Relaxed structures: P63mc InN(11-20) on I4/m Ba2CaWO6(001)

1 cell of InN(11-20) on 1 of Ba2CaWO6(001), with [1-100] along [100]; the film is strained by +3.5% and −3.4% in the plane and +0.5% along its normal. The learned potential PET-MAD placed the film on the substrate, for up to three pairs of terminations. DFT then relaxed up to 6 Å on each side of the interface, with the rest of the substrate held and the rest of the film rigid, and the same atoms of each slab alone.

The interface (10 Ba, 5 Ca, 26 In, 26 N, 30 O and 5 W atoms), relaxed in r2SCAN+rVV10:
102
Lattice="5.9248 0 0 0 5.9248 0 0 0 56" pbc="T T F"
Ca 2.965 2.96 6.758
O 1.341 1.306 6.929
O 4.62 1.337 6.938
O 1.31 4.583 6.945
O 4.59 4.616 6.946
W 0.003 0 7.147
Ba 2.967 0 8.924
Ba 0.004 2.962 8.921
O 0.006 0.006 8.953
O 2.962 2.955 9.11
W 2.962 2.96 11.047
O 4.269 1.552 11.075
O 1.556 1.654 11.073
O 4.37 4.267 11.066
O 1.655 4.366 11.069
Ca 0 5.922 11.153
O 2.962 2.962 12.995
Ba 2.962 0 13.169
Ba 0 2.962 13.169
O 0 0 13.343
W 0 0 15.265
O 1.396 1.32 15.265
O 4.605 1.396 15.265
Ca 2.962 2.962 15.265
O 1.32 4.529 15.265
O 4.529 4.605 15.265
O 0 0 17.186
Ba 2.962 0 17.36
Ba 0 2.962 17.36
O 2.962 2.962 17.534
Ca 0 0 19.456
O 1.566 1.643 19.456
O 4.282 1.566 19.456
W 2.962 2.962 19.456
O 4.359 4.282 19.456
O 1.643 4.359 19.456
O 2.951 2.964 21.376
Ba 2.963 0.004 21.526
Ba 5.923 2.968 21.526
O 0.049 5.897 21.714
O 4.595 1.388 23.546
W 0.002 0.006 23.628
O 1.353 1.358 23.632
O 4.531 4.611 23.576
Ca 2.947 2.97 23.691
O 1.343 4.567 23.656
Ba 3.011 0.054 25.541
Ba 5.809 2.969 25.543
O 5.859 5.914 25.594
O 3.119 2.79 25.958
In 2.46 3.137 27.943
In 0.498 0.23 28.031
N 0.467 2.325 27.962
N 2.407 5.275 27.952
In 3.368 0.132 29.685
N 3.416 2.311 29.684
In 5.42 3.088 29.683
N 5.369 5.271 29.666
In 0.419 0.134 31.462
N 0.426 2.315 31.479
In 2.433 3.092 31.451
N 2.424 5.276 31.472
In 3.381 0.129 33.233
N 3.374 2.32 33.234
In 5.383 3.092 33.234
N 5.394 5.283 33.233
In 0.418 0.129 35.012
N 0.412 2.32 35.013
In 2.421 3.092 35.013
N 2.432 5.283 35.012
In 3.381 0.129 36.79
N 3.374 2.32 36.791
In 5.383 3.092 36.791
N 5.394 5.283 36.791
In 0.418 0.129 38.569
N 0.412 2.32 38.57
In 2.421 3.092 38.57
N 2.432 5.283 38.569
In 3.381 0.129 40.347
N 3.374 2.32 40.348
In 5.383 3.092 40.348
N 5.394 5.283 40.348
In 0.418 0.129 42.126
N 0.412 2.32 42.127
In 2.421 3.092 42.127
N 2.432 5.283 42.126
In 3.381 0.129 43.904
N 3.374 2.32 43.906
In 5.383 3.092 43.906
N 5.394 5.283 43.905
In 0.433 0.14 45.653
N 0.399 2.328 45.692
In 2.41 3.102 45.656
N 2.444 5.291 45.691
In 3.419 0.133 47.491
N 3.36 2.319 47.46
In 5.351 3.096 47.494
N 5.41 5.283 47.459
In 0.633 0.289 49.011
In 2.214 3.251 49.015
N 2.474 5.278 49.25
N 0.373 2.316 49.253

The strained slab of P63mc InN(11-20) alone (26 In and 26 N atoms), relaxed in r2SCAN+rVV10:
52
Lattice="5.9248 0 0 0 5.9248 0 0 0 34.56" pbc="T T F"
N 0.372 2.338 6.598
N 2.461 5.301 6.598
In 0.61 0.301 6.819
In 2.222 3.263 6.819
In 3.407 0.146 8.358
N 3.358 2.328 8.39
In 5.35 3.109 8.358
N 5.398 5.29 8.39
In 0.426 0.15 10.186
N 0.393 2.336 10.166
In 2.405 3.112 10.186
N 2.438 5.298 10.165
In 3.375 0.14 11.944
N 3.369 2.33 11.945
In 5.378 3.102 11.945
N 5.388 5.293 11.944
In 0.413 0.14 13.722
N 0.406 2.33 13.723
In 2.415 3.102 13.724
N 2.426 5.293 13.723
In 3.375 0.14 15.501
N 3.369 2.33 15.502
In 5.378 3.102 15.502
N 5.388 5.293 15.501
In 0.413 0.14 17.279
N 0.406 2.33 17.281
In 2.415 3.102 17.281
N 2.426 5.293 17.28
In 3.375 0.14 19.058
N 3.369 2.33 19.059
In 5.378 3.102 19.059
N 5.388 5.293 19.059
In 0.413 0.14 20.837
N 0.406 2.33 20.838
In 2.415 3.102 20.838
N 2.426 5.293 20.837
In 3.375 0.14 22.615
N 3.369 2.33 22.616
In 5.378 3.102 22.616
N 5.388 5.293 22.616
In 0.428 0.15 24.364
N 0.394 2.338 24.403
In 2.404 3.112 24.366
N 2.439 5.301 24.402
In 3.413 0.144 26.202
N 3.354 2.329 26.171
In 5.346 3.106 26.204
N 5.405 5.293 26.17
In 0.628 0.299 27.722
In 2.208 3.261 27.726
N 0.367 2.326 27.964
N 2.469 5.288 27.96
